Relaxed surfaces of InCrTeO6 (P-31c)

Miller indices refer to the conventional cell with roughly a = 5.1 Å, c = 9.2 Å. A slab's termination, or an adsorbate's site, needn't be the most stable one. Unless it was free, the lattice is the bulk crystal's, which may come from another functional.

A (10-12) slab (12 Cr, 12 In, 72 O and 12 Te atoms), relaxed in r2SCAN:
108
Lattice="10.1863 0 0 0.0005 12.7187 0 0 0 23.0919" pbc="T T F"
O 4.079 6.321 7.201
O 9.172 6.321 7.201
O 1.806 12.456 7.265
O 6.899 12.456 7.265
O 1.089 2.602 7.39
O 6.182 2.602 7.39
O 3.408 8.889 7.507
O 8.501 8.889 7.507
Te 0.188 0.893 7.583
Te 5.281 0.893 7.583
Cr 2.756 7.397 7.871
Cr 7.849 7.397 7.871
O 1.685 5.522 7.996
O 6.778 5.522 7.996
O 4.261 11.774 8.088
O 9.354 11.774 8.088
O 0.945 7.903 8.435
O 6.038 7.903 8.435
In 2.551 3.458 8.484
In 7.644 3.458 8.484
In 5.029 9.916 8.534
In 10.122 9.916 8.534
O 3.505 1.475 8.677
O 8.598 1.475 8.677
Te 0.074 6.156 8.762
Te 5.167 6.156 8.762
Cr 2.652 12.601 8.787
Cr 7.745 12.601 8.787
O 4.398 4.402 9.14
O 9.491 4.402 9.14
O 1.855 10.694 9.233
O 6.948 10.694 9.233
O 0.926 0.681 9.43
O 6.019 0.681 9.43
O 3.556 7.036 9.538
O 8.649 7.036 9.538
O 1.67 3.334 10.4
O 6.763 3.334 10.4
O 4.138 9.616 10.424
O 9.231 9.616 10.424
O 0.765 5.984 10.565
O 5.858 5.984 10.565
O 3.283 12.248 10.686
O 8.376 12.248 10.686
Cr 0.011 4.192 10.97
Cr 5.104 4.192 10.97
Te 2.529 10.52 11.002
Te 7.622 10.52 11.002
O 4.179 2.473 11.297
O 9.272 2.473 11.297
O 1.646 8.802 11.289
O 6.739 8.802 11.289
In -0.001 0.481 11.546
In 5.092 0.481 11.546
In 2.546 6.84 11.546
In 7.639 6.84 11.546
O 3.446 4.879 11.803
O 8.539 4.879 11.803
O 0.913 11.207 11.795
O 6.006 11.207 11.795
Te 2.563 3.16 12.09
Te 7.656 3.16 12.09
Cr 5.081 9.489 12.122
Cr 10.174 9.489 12.122
O 1.809 1.433 12.406
O 6.902 1.433 12.406
O 4.327 7.696 12.527
O 9.42 7.696 12.527
O 0.955 4.065 12.668
O 6.048 4.065 12.668
O 3.422 10.347 12.692
O 8.515 10.347 12.692
O 1.536 6.645 13.554
O 6.629 6.644 13.554
O 4.165 0.28 13.662
O 9.258 0.28 13.662
O 3.237 2.986 13.859
O 8.33 2.986 13.859
O 0.694 9.279 13.952
O 5.788 9.279 13.952
Cr 2.44 1.08 14.305
Cr 7.533 1.08 14.305
Te 5.018 7.524 14.33
Te 10.111 7.524 14.33
O 1.587 12.205 14.415
O 6.681 12.206 14.415
In 0.064 3.764 14.558
In 5.157 3.764 14.558
In 2.541 10.222 14.607
In 7.635 10.222 14.607
O 4.147 5.778 14.657
O 9.241 5.778 14.657
O 0.831 1.906 15.004
O 5.924 1.906 15.004
O 3.407 8.158 15.096
O 8.5 8.158 15.096
Cr 2.337 6.283 15.221
Cr 7.43 6.283 15.221
Te 4.903 0.068 15.509
Te 9.997 0.068 15.509
O 1.684 4.792 15.585
O 6.777 4.792 15.585
O 4.003 11.078 15.702
O 9.096 11.078 15.702
O 3.286 1.224 15.827
O 8.379 1.225 15.827
O 1.013 7.36 15.891
O 6.106 7.36 15.891

A (10-12) slab with OH added as an adsorbate (12 Cr, 1 H, 12 In, 73 O and 12 Te atoms, net moment 1 μB), relaxed in r2SCAN with the first 56 atoms held:
110
Lattice="10.1863 0 0 0.0005 12.7187 0 0 0 23.0919" pbc="T T F"
O 4.079 6.321 5.951
O 9.172 6.321 5.951
O 1.806 12.456 6.015
O 6.899 12.456 6.015
O 1.089 2.602 6.14
O 6.182 2.602 6.14
Te 0.188 0.893 6.333
Te 5.281 0.893 6.333
O 3.408 8.889 6.257
O 8.501 8.889 6.257
Cr 2.756 7.397 6.621
Cr 7.849 7.397 6.621
O 1.685 5.522 6.746
O 6.778 5.522 6.746
O 4.261 11.774 6.838
O 9.354 11.774 6.838
In 2.551 3.458 7.234
In 7.644 3.458 7.234
O 0.945 7.903 7.185
O 6.038 7.903 7.185
In 5.029 9.916 7.284
In 10.122 9.916 7.284
O 3.505 1.475 7.427
O 8.598 1.475 7.427
Te 0.074 6.156 7.512
Te 5.167 6.156 7.512
Cr 2.652 12.601 7.537
Cr 7.745 12.601 7.537
O 4.398 4.402 7.89
O 9.491 4.402 7.89
O 1.855 10.694 7.983
O 6.948 10.694 7.983
O 0.926 0.681 8.18
O 6.019 0.681 8.18
O 3.556 7.036 8.288
O 8.649 7.036 8.288
O 6.763 3.334 9.15
O 1.67 3.334 9.15
O 4.138 9.616 9.174
O 9.231 9.616 9.174
O 0.765 5.984 9.315
O 5.858 5.984 9.315
O 3.283 12.248 9.436
O 8.376 12.248 9.436
Cr 0.011 4.192 9.72
Cr 5.104 4.192 9.72
Te 2.529 10.52 9.752
Te 7.622 10.52 9.752
O 4.179 2.473 10.047
O 9.272 2.473 10.047
O 1.646 8.802 10.039
O 6.739 8.802 10.039
In -0.001 0.481 10.296
In 5.092 0.481 10.296
In 2.546 6.84 10.296
In 7.639 6.84 10.296
O 5.993 11.178 10.519
O 3.453 4.863 10.555
O 8.539 4.882 10.556
O 0.937 11.22 10.565
Te 2.55 3.158 10.817
Te 7.641 3.16 10.817
Cr 5.021 9.312 10.875
Cr 10.177 9.507 10.89
O 1.806 1.428 11.149
O 6.908 1.429 11.129
O 4.38 7.755 11.082
O 0.942 4.069 11.417
O 6.037 4.073 11.418
O 9.441 7.711 11.394
O 3.495 10.347 11.419
O 8.526 10.391 11.434
O 1.937 6.557 12.416
O 4.157 0.295 12.462
O 9.273 0.322 12.457
O 3.205 2.972 12.571
O 8.299 2.981 12.57
O 6.958 6.416 12.628
O 5.904 9.359 12.571
O 0.765 9.429 12.71
Cr 7.57 1.142 13.04
Cr 2.459 1.136 13.058
O 1.586 12.286 13.222
O 6.657 12.316 13.184
In 5.04 3.743 13.276
In 10.174 3.677 13.286
Te 9.998 7.834 13.279
In 2.594 10.449 13.331
In 7.64 10.479 13.401
O 0.862 1.922 13.747
O 5.921 1.943 13.667
O 3.521 8.643 13.849
O 8.423 8.591 13.832
O 9.172 5.423 13.881
O 4.125 5.557 13.862
Cr 2.479 5.927 13.897
Cr 7.504 5.741 14.049
Te 5.312 8.257 14.027
O 1.662 4.558 14.232
Te 4.952 0.266 14.328
Te 10.023 0.169 14.354
O 6.678 4.388 14.43
O 9.162 11.211 14.526
O 8.392 1.332 14.577
O 3.319 1.374 14.58
O 4.018 11.266 14.574
H 5.148 10.402 15.033
O 2.091 6.907 15.069
O 5.943 9.734 15.115
O 7.249 6.724 15.262

A (10-12) slab with OH added as an adsorbate (12 Cr, 1 H, 12 In, 73 O and 12 Te atoms, net moment 1 μB), relaxed in r2SCAN with the first 56 atoms held:
110
Lattice="10.1863 0 0 0.0005 12.7187 0 0 0 23.0919" pbc="T T F"
O 4.079 6.321 5.951
O 9.172 6.321 5.951
O 1.806 12.456 6.015
O 6.899 12.456 6.015
O 1.089 2.602 6.14
O 6.182 2.602 6.14
Te 0.188 0.893 6.333
Te 5.281 0.893 6.333
O 3.408 8.889 6.257
O 8.501 8.889 6.257
Cr 2.756 7.397 6.621
Cr 7.849 7.397 6.621
O 1.685 5.522 6.746
O 6.778 5.522 6.746
O 4.261 11.774 6.838
O 9.354 11.774 6.838
In 2.551 3.458 7.234
In 7.644 3.458 7.234
O 0.945 7.903 7.185
O 6.038 7.903 7.185
In 5.029 9.916 7.284
In 10.122 9.916 7.284
O 3.505 1.475 7.427
O 8.598 1.475 7.427
Te 0.074 6.156 7.512
Te 5.167 6.156 7.512
Cr 2.652 12.601 7.537
Cr 7.745 12.601 7.537
O 4.398 4.402 7.89
O 9.491 4.402 7.89
O 1.855 10.694 7.983
O 6.948 10.694 7.983
O 0.926 0.681 8.18
O 6.019 0.681 8.18
O 3.556 7.036 8.288
O 8.649 7.036 8.288
O 6.763 3.334 9.15
O 1.67 3.334 9.15
O 4.138 9.616 9.174
O 9.231 9.616 9.174
O 0.765 5.984 9.315
O 5.858 5.984 9.315
O 3.283 12.248 9.436
O 8.376 12.248 9.436
Cr 0.011 4.192 9.72
Cr 5.104 4.192 9.72
Te 2.529 10.52 9.752
Te 7.622 10.52 9.752
O 4.179 2.473 10.047
O 9.272 2.473 10.047
O 1.646 8.802 10.039
O 6.739 8.802 10.039
In -0.001 0.481 10.296
In 5.092 0.481 10.296
In 2.546 6.84 10.296
In 7.639 6.84 10.296
O 3.454 4.876 10.538
O 5.98 11.178 10.5
O 8.535 4.852 10.568
O 0.924 11.214 10.552
Te 7.639 3.144 10.837
Te 2.566 3.172 10.833
Cr 5.029 9.362 10.849
Cr 10.178 9.473 10.922
O 6.904 1.401 11.147
O 4.374 7.786 11.052
O 1.754 1.475 11.175
O 0.953 4.094 11.426
O 9.446 7.654 11.39
O 6.033 4.024 11.467
O 3.503 10.326 11.453
O 8.501 10.346 11.451
O 3.923 0.347 12.201
O 6.733 6.653 12.256
O 9.347 0.345 12.412
O 1.883 6.545 12.369
O 8.243 2.922 12.631
O 3.286 2.996 12.593
O 0.58 9.362 12.715
O 5.736 9.485 12.699
O 6.919 12.173 12.883
Cr 7.592 0.902 12.998
Cr 2.521 1.239 13.025
In 10.073 3.773 13.242
Te 10.101 7.667 13.251
O 1.702 12.22 13.311
In 5.244 3.741 13.431
O 9.006 5.688 13.442
In 7.664 10.15 13.387
In 3.642 11.309 13.422
O 4.031 5.456 13.543
O 0.9 1.945 13.666
Te 4.6 8.193 13.705
O 6 1.758 13.752
Cr 2.473 5.867 13.822
Cr 7.338 6.428 13.764
O 8.31 8.146 13.917
O 1.47 4.682 14.345
Te 10.141 12.703 14.26
O 9.154 11.065 14.418
O 8.359 1.084 14.527
O 6.73 5.069 14.466
O 3.763 9.591 14.601
O 3.302 1.182 14.73
O 5.149 11.972 14.748
O 5.999 7.599 14.77
O 2.486 7.015 14.927
Te 5.078 1.042 15.33
O 4.702 3.303 15.434
H 5.305 3.799 16.003

A (10-12) slab with OH added as an adsorbate (12 Cr, 1 H, 12 In, 73 O and 12 Te atoms, net moment 1 μB), relaxed in r2SCAN with the first 56 atoms held:
110
Lattice="10.1863 0 0 0.0005 12.7187 0 0 0 23.0919" pbc="T T F"
O 4.079 6.321 5.951
O 9.172 6.321 5.951
O 1.806 12.456 6.015
O 6.899 12.456 6.015
O 1.089 2.602 6.14
O 6.182 2.602 6.14
Te 0.188 0.893 6.333
Te 5.281 0.893 6.333
O 3.408 8.889 6.257
O 8.501 8.889 6.257
Cr 2.756 7.397 6.621
Cr 7.849 7.397 6.621
O 1.685 5.522 6.746
O 6.778 5.522 6.746
O 4.261 11.774 6.838
O 9.354 11.774 6.838
In 2.551 3.458 7.234
In 7.644 3.458 7.234
O 0.945 7.903 7.185
O 6.038 7.903 7.185
In 5.029 9.916 7.284
In 10.122 9.916 7.284
O 3.505 1.475 7.427
O 8.598 1.475 7.427
Te 0.074 6.156 7.512
Te 5.167 6.156 7.512
Cr 2.652 12.601 7.537
Cr 7.745 12.601 7.537
O 4.398 4.402 7.89
O 9.491 4.402 7.89
O 1.855 10.694 7.983
O 6.948 10.694 7.983
O 0.926 0.681 8.18
O 6.019 0.681 8.18
O 3.556 7.036 8.288
O 8.649 7.036 8.288
O 6.763 3.334 9.15
O 1.67 3.334 9.15
O 4.138 9.616 9.174
O 9.231 9.616 9.174
O 0.765 5.984 9.315
O 5.858 5.984 9.315
O 3.283 12.248 9.436
O 8.376 12.248 9.436
Cr 0.011 4.192 9.72
Cr 5.104 4.192 9.72
Te 2.529 10.52 9.752
Te 7.622 10.52 9.752
O 4.179 2.473 10.047
O 9.272 2.473 10.047
O 1.646 8.802 10.039
O 6.739 8.802 10.039
In -0.001 0.481 10.296
In 5.092 0.481 10.296
In 2.546 6.84 10.296
In 7.639 6.84 10.296
O 8.527 4.893 10.545
O 5.981 11.171 10.509
O 3.453 4.867 10.553
O 0.93 11.202 10.579
Te 2.553 3.166 10.835
Te 7.641 3.174 10.822
Cr 5.015 9.287 10.879
Cr 10.154 9.478 10.915
O 4.4 7.716 11.037
O 6.873 1.467 11.143
O 1.83 1.42 11.153
O 0.929 4.047 11.435
O 6.069 4.159 11.445
O 9.335 7.678 11.41
O 3.471 10.314 11.439
O 8.507 10.381 11.446
O 4.189 0.276 12.449
O 9.296 0.341 12.431
O 1.893 6.632 12.383
O 5.934 9.247 12.524
O 3.257 2.968 12.577
O 8.285 2.984 12.591
O 0.649 9.331 12.731
Cr 2.466 1.124 13.048
Cr 7.618 1.132 13.035
O 6.68 12.325 13.094
O 1.607 12.254 13.195
In 5.103 3.822 13.34
Te 9.791 7.689 13.33
In 2.456 10.294 13.311
In 10.151 3.648 13.354
O 8.883 5.668 13.361
In 7.588 10.448 13.447
O 0.894 1.88 13.739
O 5.949 1.981 13.745
O 4.068 5.597 13.792
O 8.173 8.433 13.802
Cr 2.441 6.003 13.856
O 3.608 8.645 13.903
Te 5.419 8.327 14.141
O 1.579 4.651 14.186
Te 10.068 0.103 14.327
Te 4.987 0.307 14.25
O 9.236 11.123 14.425
O 8.384 1.201 14.586
O 3.363 1.371 14.565
O 6.53 4.783 14.577
O 3.711 11.297 14.672
Cr 8.119 5.162 14.843
O 2.088 6.973 15.046
O 6.013 9.864 15.011
H 4.391 10.689 15.035
O 9.037 3.889 15.286
O 8.231 6.322 15.897

A (10-12) slab (12 Cr, 12 In, 72 O and 12 Te atoms), relaxed in r2SCAN with the first 56 atoms held:
108
Lattice="10.1863 0 0 0.0005 12.7187 0 0 0 23.0919" pbc="T T F"
O 4.079 6.321 5.951
O 9.172 6.321 5.951
O 1.806 12.456 6.015
O 6.899 12.456 6.015
O 1.089 2.602 6.14
O 6.182 2.602 6.14
Te 0.188 0.893 6.333
Te 5.281 0.893 6.333
O 3.408 8.889 6.257
O 8.501 8.889 6.257
Cr 2.756 7.397 6.621
Cr 7.849 7.397 6.621
O 1.685 5.522 6.746
O 6.778 5.522 6.746
O 4.261 11.774 6.838
O 9.354 11.774 6.838
In 2.551 3.458 7.234
In 7.644 3.458 7.234
O 0.945 7.903 7.185
O 6.038 7.903 7.185
In 5.029 9.916 7.284
In 10.122 9.916 7.284
O 3.505 1.475 7.427
O 8.598 1.475 7.427
Te 0.074 6.156 7.512
Te 5.167 6.156 7.512
Cr 2.652 12.601 7.537
Cr 7.745 12.601 7.537
O 4.398 4.402 7.89
O 9.491 4.402 7.89
O 1.855 10.694 7.983
O 6.948 10.694 7.983
O 0.926 0.681 8.18
O 6.019 0.681 8.18
O 3.556 7.036 8.288
O 8.649 7.036 8.288
O 6.763 3.334 9.15
O 1.67 3.334 9.15
O 4.138 9.616 9.174
O 9.231 9.616 9.174
O 0.765 5.984 9.315
O 5.858 5.984 9.315
O 3.283 12.248 9.436
O 8.376 12.248 9.436
Cr 0.011 4.192 9.72
Cr 5.104 4.192 9.72
Te 2.529 10.52 9.752
Te 7.622 10.52 9.752
O 4.179 2.473 10.047
O 9.272 2.473 10.047
O 1.646 8.802 10.039
O 6.739 8.802 10.039
In -0.001 0.481 10.296
In 5.092 0.481 10.296
In 2.546 6.84 10.296
In 7.639 6.84 10.296
O 6.003 11.183 10.535
O 3.449 4.858 10.554
O 8.539 4.873 10.556
O 0.937 11.21 10.576
Te 2.538 3.152 10.819
Te 7.64 3.156 10.822
Cr 5.028 9.348 10.921
Cr 10.182 9.477 10.864
O 4.402 7.784 11.033
O 1.785 1.419 11.141
O 6.905 1.431 11.161
O 6.024 4.044 11.427
O 0.934 4.068 11.422
O 9.429 7.695 11.395
O 3.47 10.38 11.426
O 8.567 10.398 11.396
O 1.895 6.541 12.39
O 6.884 6.507 12.434
O 4.173 0.261 12.483
O 9.312 0.305 12.523
O 3.201 2.995 12.586
O 8.311 2.993 12.58
O 0.675 9.424 12.689
O 5.884 9.527 12.771
Cr 7.665 1.141 13.076
Cr 2.459 1.216 13.065
O 6.753 12.325 13.167
In 5.009 3.742 13.286
In 10.142 3.767 13.307
Te 9.972 7.788 13.285
In 2.424 10.421 13.268
In 7.859 10.563 13.321
O 1.578 12.251 13.434
O 3.4 8.478 13.456
O 5.95 1.943 13.783
O 0.84 1.993 13.776
O 9.043 5.584 13.799
O 8.436 8.626 13.848
O 4.091 5.564 13.868
Cr 7.349 5.92 13.905
Cr 2.475 5.99 13.895
Te 4.977 0.354 14.268
O 6.634 4.507 14.315
O 1.599 4.655 14.268
Te 4.922 8.991 14.339
Te 10.119 0.228 14.472
O 8.414 1.363 14.618
O 4.077 10.665 14.638
O 9.225 11.26 14.643
O 3.415 1.337 14.709
O 6.976 6.913 15.074
O 2.124 6.997 15.068

A (10-12) slab (12 Cr, 12 In, 72 O and 12 Te atoms), relaxed in HSE06+D4 with the first 56 atoms held:
108
Lattice="10.1863 0 0 0.0005 12.7187 0 0 0 23.0919" pbc="T T F"
O 4.079 6.321 5.951
O 9.172 6.321 5.951
O 1.806 12.456 6.015
O 6.899 12.456 6.015
O 1.089 2.602 6.14
O 6.182 2.602 6.14
Te 0.188 0.893 6.333
Te 5.281 0.893 6.333
O 3.408 8.889 6.257
O 8.501 8.889 6.257
Cr 2.756 7.397 6.621
Cr 7.849 7.397 6.621
O 1.685 5.522 6.746
O 6.778 5.522 6.746
O 4.261 11.774 6.838
O 9.354 11.774 6.838
In 2.551 3.458 7.234
In 7.644 3.458 7.234
O 0.945 7.903 7.185
O 6.038 7.903 7.185
In 5.029 9.916 7.284
In 10.122 9.916 7.284
O 3.505 1.475 7.427
O 8.598 1.475 7.427
Te 0.074 6.156 7.512
Te 5.167 6.156 7.512
Cr 2.652 12.601 7.537
Cr 7.745 12.601 7.537
O 4.398 4.402 7.89
O 9.491 4.402 7.89
O 1.855 10.694 7.983
O 6.948 10.694 7.983
O 0.926 0.681 8.18
O 6.019 0.681 8.18
O 3.556 7.036 8.288
O 8.649 7.036 8.288
O 6.763 3.334 9.15
O 1.67 3.334 9.15
O 4.138 9.616 9.174
O 9.231 9.616 9.174
O 0.765 5.984 9.315
O 5.858 5.984 9.315
O 3.283 12.248 9.436
O 8.376 12.248 9.436
Cr 0.011 4.192 9.72
Cr 5.104 4.192 9.72
Te 2.529 10.52 9.752
Te 7.622 10.52 9.752
O 4.179 2.473 10.047
O 9.272 2.473 10.047
O 1.646 8.802 10.039
O 6.739 8.802 10.039
In -0.001 0.481 10.296
In 5.092 0.481 10.296
In 2.546 6.84 10.296
In 7.639 6.84 10.296
O 3.438 4.87 10.534
O 8.531 4.87 10.534
O 0.92 11.202 10.526
O 6.013 11.202 10.526
Te 2.568 3.162 10.815
Te 7.661 3.162 10.815
Cr 5.084 9.487 10.851
Cr 10.177 9.487 10.851
O 1.808 1.448 11.129
O 6.901 1.448 11.129
O 4.327 7.7 11.256
O 9.42 7.7 11.256
O 0.969 4.058 11.398
O 6.062 4.058 11.398
O 3.421 10.34 11.421
O 8.514 10.34 11.421
O 1.523 6.654 12.259
O 6.617 6.654 12.259
O 4.152 0.288 12.363
O 9.246 0.288 12.363
O 3.236 2.984 12.571
O 8.329 2.984 12.571
O 0.699 9.262 12.675
O 5.792 9.262 12.675
Cr 2.417 1.079 13.009
Cr 7.51 1.079 13.009
Te 5.017 7.522 13.038
Te 10.11 7.522 13.038
O 1.573 12.213 13.117
O 6.666 12.213 13.116
In 0.059 3.765 13.255
In 5.152 3.765 13.255
O 4.148 5.784 13.347
O 9.241 5.784 13.347
In 2.525 10.225 13.311
In 7.618 10.225 13.311
O 0.814 1.908 13.686
O 5.907 1.908 13.686
O 3.411 8.15 13.789
O 8.504 8.15 13.789
Cr 2.336 6.283 13.907
Cr 7.429 6.283 13.907
Te 4.884 0.073 14.186
Te 9.977 0.073 14.186
O 1.684 4.81 14.268
O 6.777 4.81 14.268
O 3.987 11.091 14.375
O 9.08 11.091 14.375
O 3.263 1.217 14.507
O 8.356 1.218 14.507
O 1.006 7.349 14.58
O 6.099 7.349 14.58

A (10-12) slab with OH added as an adsorbate (12 Cr, 1 H, 12 In, 73 O and 12 Te atoms, net moment 1 μB), relaxed in HSE06+D4 with the first 56 atoms held:
110
Lattice="10.1863 0 0 0.0005 12.7187 0 0 0 23.0919" pbc="T T F"
O 4.079 6.321 5.951
O 9.172 6.321 5.951
O 1.806 12.456 6.015
O 6.899 12.456 6.015
O 1.089 2.602 6.14
O 6.182 2.602 6.14
Te 0.188 0.893 6.333
Te 5.281 0.893 6.333
O 3.408 8.889 6.257
O 8.501 8.889 6.257
Cr 2.756 7.397 6.621
Cr 7.849 7.397 6.621
O 1.685 5.522 6.746
O 6.778 5.522 6.746
O 4.261 11.774 6.838
O 9.354 11.774 6.838
In 2.551 3.458 7.234
In 7.644 3.458 7.234
O 0.945 7.903 7.185
O 6.038 7.903 7.185
In 5.029 9.916 7.284
In 10.122 9.916 7.284
O 3.505 1.475 7.427
O 8.598 1.475 7.427
Te 0.074 6.156 7.512
Te 5.167 6.156 7.512
Cr 2.652 12.601 7.537
Cr 7.745 12.601 7.537
O 4.398 4.402 7.89
O 9.491 4.402 7.89
O 1.855 10.694 7.983
O 6.948 10.694 7.983
O 0.926 0.681 8.18
O 6.019 0.681 8.18
O 3.556 7.036 8.288
O 8.649 7.036 8.288
O 6.763 3.334 9.15
O 1.67 3.334 9.15
O 4.138 9.616 9.174
O 9.231 9.616 9.174
O 0.765 5.984 9.315
O 5.858 5.984 9.315
O 3.283 12.248 9.436
O 8.376 12.248 9.436
Cr 0.011 4.192 9.72
Cr 5.104 4.192 9.72
Te 2.529 10.52 9.752
Te 7.622 10.52 9.752
O 4.179 2.473 10.047
O 9.272 2.473 10.047
O 1.646 8.802 10.039
O 6.739 8.802 10.039
In -0.001 0.481 10.296
In 5.092 0.481 10.296
In 2.546 6.84 10.296
In 7.639 6.84 10.296
O 3.446 4.854 10.539
O 8.531 4.869 10.538
O 0.94 11.215 10.539
O 5.998 11.174 10.499
Te 2.554 3.157 10.792
Te 7.645 3.156 10.792
Cr 5.026 9.318 10.852
Cr 10.181 9.508 10.866
O 1.811 1.437 11.117
O 6.909 1.437 11.1
O 4.378 7.78 11.062
O 0.956 4.058 11.395
O 6.049 4.057 11.396
O 9.44 7.72 11.372
O 3.487 10.349 11.395
O 8.529 10.389 11.41
O 4.157 0.302 12.407
O 9.273 0.329 12.408
O 1.924 6.561 12.38
O 3.199 2.961 12.535
O 8.299 2.963 12.532
O 6.958 6.434 12.543
O 5.906 9.371 12.548
O 0.763 9.42 12.683
Cr 2.447 1.132 13.008
Cr 7.559 1.136 12.995
O 6.657 12.314 13.127
In 5.033 3.722 13.22
In 10.168 3.672 13.231
Te 9.989 7.842 13.234
O 1.584 12.29 13.162
In 2.578 10.452 13.288
In 7.642 10.486 13.351
O 5.916 1.931 13.607
O 0.855 1.92 13.67
O 9.151 5.425 13.765
O 4.098 5.531 13.77
Cr 2.474 5.912 13.835
O 8.43 8.608 13.785
O 3.515 8.655 13.784
Cr 7.502 5.746 13.941
Te 5.292 8.268 13.971
Te 4.941 0.255 14.249
O 1.642 4.575 14.177
Te 10.018 0.174 14.281
O 6.678 4.412 14.326
O 9.166 11.223 14.45
O 8.379 1.316 14.508
O 3.31 1.355 14.505
O 4.01 11.272 14.497
O 2.139 6.883 15.004
H 5.115 10.381 15.009
O 7.266 6.711 15.147
O 5.89 9.706 15.094

A (0001) slab with H2O added as an adsorbate (8 Cr, 2 H, 8 In, 49 O and 8 Te atoms), relaxed in r2SCAN+U with the first 22 atoms held:
75
Lattice="5.0966 8.8276 0 -5.0966 8.8276 0 0 0 23.5009" pbc="T T F"
O -0.986 7.092 7.023
O -3.092 8.778 7.004
O 2.004 8.778 7.003
O -1.019 10.584 6.987
O 4.078 10.583 6.987
O -0.986 15.919 7.022
O 1.535 2.743 7.107
O 1.575 6.04 7.136
O 1.534 11.57 7.106
O 1.575 14.87 7.137
In -0.005 0.028 7.239
O -0.706 4.462 7.156
In -0.005 8.856 7.241
O -0.706 13.29 7.156
Te -0.021 3.038 8.097
Te -2.554 7.249 8.143
Te 2.542 7.249 8.141
Cr -2.577 10.342 8.14
Cr 2.52 10.341 8.14
Te -0.021 11.866 8.096
Cr 0.006 5.844 8.206
Cr 0.006 14.672 8.205
O -1.64 8.752 9.047
O 3.454 8.753 9.047
O 0.738 1.423 9.076
O 0.875 7.465 9.137
O 0.749 10.267 9.091
O -1.612 2.827 9.238
O -4.213 7.449 9.157
O -1.618 11.674 9.23
O 0.714 4.353 9.335
O -1.689 6.008 9.308
O 3.4 6.003 9.301
O 0.723 13.186 9.325
In -2.529 13.194 10.45
In 2.57 13.189 10.375
In -0.017 8.867 10.598
In 5.051 8.874 10.599
O 1.61 5.887 11.743
O -0.881 7.278 11.739
O -3.315 8.867 11.711
O 1.831 8.875 11.695
O -0.941 10.403 11.738
O -0.873 16.064 11.73
O 4.157 10.375 11.807
O -3.387 11.676 11.785
O -0.909 4.485 11.935
O 1.815 11.796 11.912
O -0.83 13.315 11.856
O 1.682 14.605 11.884
Cr 0.028 2.908 12.836
Te 0.024 5.99 12.819
Cr -2.575 7.407 12.847
Cr 2.522 7.373 12.81
Te -2.547 10.248 12.839
Cr 0.018 11.745 12.813
Te -0.027 14.771 12.84
Te 2.558 10.193 12.935
In 2.54 13.227 13.683
O 0.586 4.458 13.924
O 0.977 7.153 13.901
O -1.903 8.848 13.863
O 3.22 8.764 13.892
O 0.985 10.509 13.89
O -1.556 11.558 13.911
O 0.93 15.967 13.89
O -1.534 2.676 14.02
O -1.539 6.137 13.976
O 3.489 6.076 13.982
O -4.056 10.57 13.961
O 0.524 13.262 14
In 2.523 4.385 14.522
H -3.703 11.229 15.397
O -3.304 11.871 16.088
H -2.603 11.359 16.511

A (0001) slab with H2O added as an adsorbate (8 Cr, 2 H, 8 In, 49 O and 8 Te atoms), relaxed in r2SCAN+U with the first 22 atoms held:
75
Lattice="5.0966 8.8276 0 -5.0966 8.8276 0 0 0 23.5009" pbc="T T F"
O -0.986 7.092 7.023
O -3.092 8.778 7.004
O 2.004 8.778 7.003
O -1.019 10.584 6.987
O 4.078 10.583 6.987
O -0.986 15.919 7.022
O 1.535 2.743 7.107
O 1.575 6.04 7.136
O 1.534 11.57 7.106
O 1.575 14.87 7.137
In -0.005 0.028 7.239
O -0.706 4.462 7.156
In -0.005 8.856 7.241
O -0.706 13.29 7.156
Te -0.021 3.038 8.097
Te -2.554 7.249 8.143
Te 2.542 7.249 8.141
Cr -2.577 10.342 8.14
Cr 2.52 10.341 8.14
Te -0.021 11.866 8.096
Cr 0.006 5.844 8.206
Cr 0.006 14.672 8.205
O -1.641 8.752 9.05
O 3.451 8.755 9.047
O 0.737 1.422 9.074
O 0.873 7.464 9.131
O 0.746 10.263 9.089
O -1.614 2.831 9.24
O -4.213 7.452 9.155
O -1.623 11.678 9.232
O 0.718 4.349 9.337
O -1.69 6.009 9.312
O 3.399 6.002 9.297
O 0.733 13.186 9.317
In 2.566 13.191 10.388
In -2.527 13.201 10.468
In -0.016 8.839 10.59
In 5.051 8.891 10.59
O 1.605 5.919 11.698
O -3.29 8.857 11.69
O 1.812 8.895 11.695
O -0.913 10.418 11.721
O -0.866 16.081 11.697
O -0.859 7.258 11.762
O 4.126 10.397 11.797
O -3.433 11.612 11.768
O -0.782 13.315 11.8
O 1.784 11.816 11.935
O 1.698 14.605 11.904
O -0.889 4.471 11.951
Cr -0.006 2.921 12.824
Te 0.068 5.964 12.846
Cr -2.551 7.396 12.839
Cr 2.532 7.379 12.786
Te -2.502 10.254 12.785
Cr -0.016 11.78 12.842
Te -0.044 14.781 12.824
Te 2.519 10.212 12.931
In 2.52 13.247 13.734
O 0.688 4.42 13.895
O 3.463 6.05 13.885
O 1.004 7.155 13.904
O 3.251 8.792 13.862
O -1.912 8.868 13.851
O -4.154 10.421 13.923
O 0.959 10.524 13.908
O -1.69 11.618 13.874
O 0.915 16.019 13.85
O -1.55 2.69 14.014
O -1.514 6.131 13.988
O 0.503 13.292 14.01
H -4.57 9.561 14.133
In 2.552 4.455 14.869
O -2.513 13.233 16.832
H -2.191 12.386 17.157
